Relaxed structures: Fm-3m NaF(100) on Pnma AlO2H(100)

6 cells of NaF(100) on 5 of AlO2H(100), with [001] along [001]; the film is strained by +3.9% and −4.1% in the plane and +0.4% along its normal. The learned potential PET-MAD placed the film on the substrate, for up to three pairs of terminations. DFT then relaxed up to 6 Å on each side of the interface, with the rest of the substrate held and the rest of the film rigid, and the same atoms of each slab alone.

The interface (40 Al, 48 F, 40 H, 48 Na and 80 O atoms), relaxed in r2SCAN+rVV10:
256
Lattice="0 4.3595 0 -14.1701 0 0 0 0 50.4" pbc="T T F"
O -13.46 0.562 7.002
O -10.627 0.562 7.002
O -7.792 0.562 7.002
O -4.958 0.562 7.002
O -2.124 0.562 7.002
H -13.46 1.529 6.968
H -10.626 1.529 6.968
H -7.792 1.529 6.968
H -4.958 1.529 6.968
H -2.124 1.529 6.968
Al -12.044 4.172 8.007
Al -9.21 4.172 8.007
Al -6.376 4.172 8.007
Al -3.542 4.172 8.007
Al -0.708 4.172 8.007
O -13.461 3.039 8.416
O -10.627 3.039 8.416
O -7.793 3.039 8.416
O -4.959 3.039 8.416
O -2.125 3.039 8.416
O -12.044 0.897 9.448
O -9.21 0.897 9.448
O -6.376 0.897 9.448
O -3.542 0.897 9.448
O -0.708 0.897 9.448
Al -13.461 1.977 9.918
Al -10.627 1.977 9.918
Al -7.793 1.977 9.918
Al -4.959 1.977 9.918
Al -2.125 1.977 9.918
H -12.046 3.987 10.452
H -9.212 3.987 10.452
H -6.378 3.987 10.452
H -3.544 3.987 10.452
H -0.71 3.987 10.452
O -12.044 3.042 10.773
O -9.21 3.042 10.773
O -6.376 3.042 10.773
O -3.542 3.042 10.773
O -0.708 3.042 10.773
O -13.462 1.313 11.791
O -10.628 1.313 11.791
O -7.794 1.313 11.791
O -4.96 1.313 11.791
O -2.126 1.313 11.791
H -13.462 0.367 12.133
H -10.628 0.367 12.133
H -7.794 0.367 12.133
H -4.96 0.367 12.133
H -2.126 0.367 12.133
Al -12.045 2.384 12.628
Al -9.211 2.384 12.628
Al -6.377 2.384 12.628
Al -3.542 2.384 12.628
Al -0.709 2.384 12.628
O -13.462 3.457 13.142
O -10.628 3.457 13.142
O -7.794 3.457 13.142
O -4.96 3.457 13.142
O -2.126 3.457 13.142
O -12.045 1.278 14.119
O -9.211 1.278 14.119
O -6.377 1.278 14.119
O -3.542 1.278 14.119
O -0.709 1.278 14.119
Al -13.462 0.204 14.633
Al -10.628 0.204 14.633
Al -7.794 0.204 14.633
Al -4.96 0.204 14.633
Al -2.126 0.204 14.633
H -12.045 2.547 15.128
H -9.211 2.547 15.128
H -6.377 2.547 15.128
H -3.542 2.547 15.128
H -0.709 2.547 15.128
O -12.045 3.492 15.469
O -9.211 3.492 15.469
O -6.377 3.492 15.469
O -3.542 3.492 15.469
O -0.709 3.492 15.469
O -13.462 0.867 16.48
O -10.628 0.867 16.48
O -7.794 0.867 16.48
O -4.96 0.867 16.48
O -2.126 0.867 16.48
H -13.462 1.812 16.821
H -10.628 1.812 16.821
H -7.794 1.812 16.821
H -4.96 1.812 16.821
H -2.126 1.812 16.821
Al -12.045 4.155 17.316
Al -9.211 4.155 17.316
Al -6.377 4.155 17.316
Al -3.542 4.155 17.316
Al -0.709 4.155 17.316
O -13.462 3.082 17.83
O -10.628 3.082 17.83
O -7.794 3.082 17.83
O -4.96 3.082 17.83
O -2.126 3.082 17.83
O -12.045 0.902 18.808
O -9.211 0.902 18.808
O -6.377 0.902 18.808
O -3.542 0.902 18.808
O -0.709 0.902 18.808
Al -13.462 1.976 19.321
Al -10.628 1.976 19.321
Al -7.794 1.976 19.321
Al -4.96 1.976 19.321
Al -2.126 1.976 19.321
H -12.045 3.992 19.816
H -9.211 3.992 19.816
H -6.377 3.992 19.816
H -3.542 3.992 19.816
H -0.709 3.992 19.816
O -12.045 3.047 20.158
O -9.211 3.047 20.158
O -6.377 3.047 20.158
O -3.542 3.047 20.158
O -0.709 3.047 20.158
O -13.448 1.31 21.166
O -10.638 1.31 21.168
O -7.792 1.314 21.164
O -4.946 1.311 21.169
O -2.136 1.312 21.167
H -13.464 0.366 21.482
H -10.623 0.363 21.469
H -7.791 0.378 21.497
H -4.961 0.364 21.47
H -2.12 0.368 21.482
Al -12.044 2.369 22.02
Al -9.202 2.373 22.042
Al -6.383 2.374 22.042
Al -3.541 2.371 22.021
Al -0.706 2.376 22.025
O -13.458 3.44 22.522
O -10.631 3.435 22.516
O -4.954 3.438 22.513
O -2.125 3.441 22.521
O -7.793 3.433 22.57
O -0.709 1.26 23.439
O -9.213 1.258 23.464
O -6.373 1.258 23.462
O -12.048 1.309 23.56
O -3.538 1.308 23.558
Al -10.626 0.181 23.936
Al -4.959 0.181 23.936
Al -13.473 0.186 23.957
Al -7.793 0.208 23.995
Al -2.114 0.185 23.957
H -12.047 2.72 24.632
H -3.54 2.719 24.633
O -12.057 3.666 24.906
O -3.53 3.665 24.907
O -9.265 3.968 25.08
O -6.321 3.968 25.079
O -0.708 4.006 25.079
H -9.46 3.31 25.769
H -6.127 3.31 25.769
H -0.709 3.373 25.83
Na -12.449 3.096 27.288
Na -3.141 3.095 27.289
Na -10.127 0.811 27.4
Na -5.462 0.811 27.4
Na -0.71 0.836 27.4
F -12.508 0.919 27.397
F -3.082 0.919 27.398
F -10.08 2.973 27.395
F -5.509 2.973 27.395
F -0.71 2.987 27.399
F -7.795 0.877 27.502
Na -7.795 3.051 27.529
F -10.155 0.845 29.692
F -5.435 0.845 29.693
Na -12.523 0.882 29.664
Na -7.795 0.865 29.748
Na -3.067 0.882 29.664
F -0.71 0.856 29.684
Na -10.169 3.025 29.711
Na -5.421 3.025 29.711
Na -0.71 3.036 29.684
F -12.508 3.062 29.66
F -3.082 3.062 29.66
F -7.795 3.045 29.756
F -12.521 0.872 31.977
Na -10.165 0.861 31.99
F -7.795 0.866 32.011
Na -5.426 0.861 31.99
F -3.069 0.872 31.977
Na -0.71 0.866 31.981
F -10.162 3.041 31.992
Na -7.795 3.046 32.014
F -5.428 3.041 31.992
F -0.71 3.045 31.979
Na -12.523 3.052 31.973
Na -3.067 3.052 31.973
Na -12.519 0.868 34.281
F -10.157 0.868 34.281
Na -7.795 0.868 34.281
F -5.434 0.868 34.281
Na -3.072 0.868 34.281
F -0.71 0.868 34.281
F -12.519 3.048 34.281
Na -10.157 3.048 34.281
F -7.795 3.048 34.281
Na -5.434 3.048 34.281
F -3.072 3.048 34.281
Na -0.71 3.048 34.281
F -12.519 0.868 36.563
Na -10.157 0.868 36.563
F -7.795 0.868 36.563
Na -5.434 0.868 36.563
F -3.072 0.868 36.563
Na -0.71 0.868 36.563
Na -12.519 3.048 36.563
F -10.157 3.048 36.563
Na -7.795 3.048 36.563
F -5.434 3.048 36.563
Na -3.072 3.048 36.563
F -0.71 3.048 36.563
Na -12.519 0.868 38.845
F -10.157 0.868 38.845
Na -7.795 0.868 38.845
F -5.434 0.868 38.845
Na -3.072 0.868 38.845
F -0.71 0.868 38.845
F -12.519 3.048 38.845
Na -10.157 3.048 38.845
F -7.795 3.048 38.845
Na -5.434 3.048 38.845
F -3.072 3.048 38.845
Na -0.71 3.048 38.845
F -12.515 0.872 41.137
Na -10.149 0.87 41.143
F -7.792 0.872 41.137
Na -5.426 0.87 41.143
F -3.069 0.872 41.137
Na -0.702 0.87 41.143
Na -12.511 3.05 41.143
Na -7.787 3.05 41.143
Na -3.064 3.05 41.143
F -10.154 3.052 41.137
F -5.43 3.052 41.137
F -0.707 3.052 41.137
Na -12.519 0.866 43.421
Na -7.795 0.866 43.421
Na -3.072 0.866 43.421
Na -10.157 3.046 43.421
Na -5.434 3.046 43.421
Na -0.71 3.046 43.421
F -10.157 0.867 43.456
F -5.434 0.867 43.456
F -0.71 0.867 43.456
F -12.519 3.047 43.456
F -7.795 3.047 43.456
F -3.072 3.047 43.456

The strained slab of Fm-3m NaF(100) alone (48 F and 48 Na atoms), relaxed in r2SCAN+rVV10:
96
Lattice="0 4.3595 0 -14.1701 0 0 0 0 30.24" pbc="T T F"
F -12.515 0.889 7.096
Na -10.152 0.89 7.112
F -7.791 0.889 7.097
Na -5.429 0.887 7.114
F -3.069 0.888 7.097
Na -0.706 0.888 7.11
Na -12.515 3.069 7.113
F -10.153 3.069 7.097
Na -7.79 3.068 7.114
F -5.429 3.067 7.098
Na -3.069 3.067 7.113
F -0.707 3.068 7.094
Na -12.514 0.888 9.397
F -10.155 0.889 9.4
Na -7.793 0.889 9.398
F -5.431 0.888 9.401
Na -3.069 0.887 9.398
F -0.707 0.888 9.4
F -12.517 3.068 9.4
Na -10.154 3.069 9.396
F -7.793 3.068 9.401
Na -5.43 3.067 9.397
F -3.068 3.067 9.401
Na -0.704 3.067 9.394
F -12.518 0.889 11.694
Na -10.157 0.889 11.695
F -7.794 0.889 11.694
Na -5.435 0.888 11.694
F -3.072 0.888 11.694
Na -0.712 0.889 11.694
Na -12.522 3.068 11.694
F -10.156 3.069 11.694
Na -7.794 3.069 11.694
F -5.433 3.068 11.694
Na -3.072 3.067 11.695
F -0.71 3.069 11.694
Na -12.518 0.889 13.987
F -10.157 0.889 13.987
Na -7.795 0.889 13.987
F -5.433 0.889 13.987
Na -3.072 0.889 13.987
F -0.71 0.889 13.987
F -12.518 3.069 13.987
Na -10.157 3.069 13.987
F -7.795 3.069 13.987
Na -5.433 3.069 13.987
F -3.072 3.069 13.987
Na -0.71 3.069 13.987
F -12.518 0.889 16.269
Na -10.157 0.889 16.269
F -7.795 0.889 16.269
Na -5.433 0.889 16.269
F -3.072 0.889 16.269
Na -0.71 0.889 16.269
Na -12.518 3.069 16.269
F -10.157 3.069 16.269
Na -7.795 3.069 16.269
F -5.433 3.069 16.269
Na -3.072 3.069 16.269
F -0.71 3.069 16.269
Na -12.518 0.889 18.551
F -10.157 0.889 18.551
Na -7.795 0.889 18.551
F -5.433 0.889 18.551
Na -3.072 0.889 18.551
F -0.71 0.889 18.551
F -12.518 3.069 18.551
Na -10.157 3.069 18.551
F -7.795 3.069 18.551
Na -5.433 3.069 18.551
F -3.072 3.069 18.551
Na -0.71 3.069 18.551
F -12.515 0.893 20.843
Na -10.149 0.891 20.848
F -7.792 0.893 20.843
Na -5.425 0.891 20.848
F -3.068 0.893 20.843
Na -0.702 0.891 20.848
Na -12.511 3.071 20.848
F -10.153 3.073 20.843
Na -7.787 3.071 20.848
F -5.43 3.073 20.843
Na -3.064 3.071 20.848
F -0.707 3.073 20.843
Na -12.519 0.887 23.127
Na -7.795 0.887 23.127
Na -3.072 0.887 23.127
Na -10.157 3.067 23.127
Na -5.434 3.067 23.127
Na -0.71 3.067 23.127
F -10.157 0.888 23.162
F -5.434 0.888 23.162
F -0.71 0.888 23.162
F -12.519 3.068 23.162
F -7.795 3.068 23.162
F -3.072 3.068 23.162
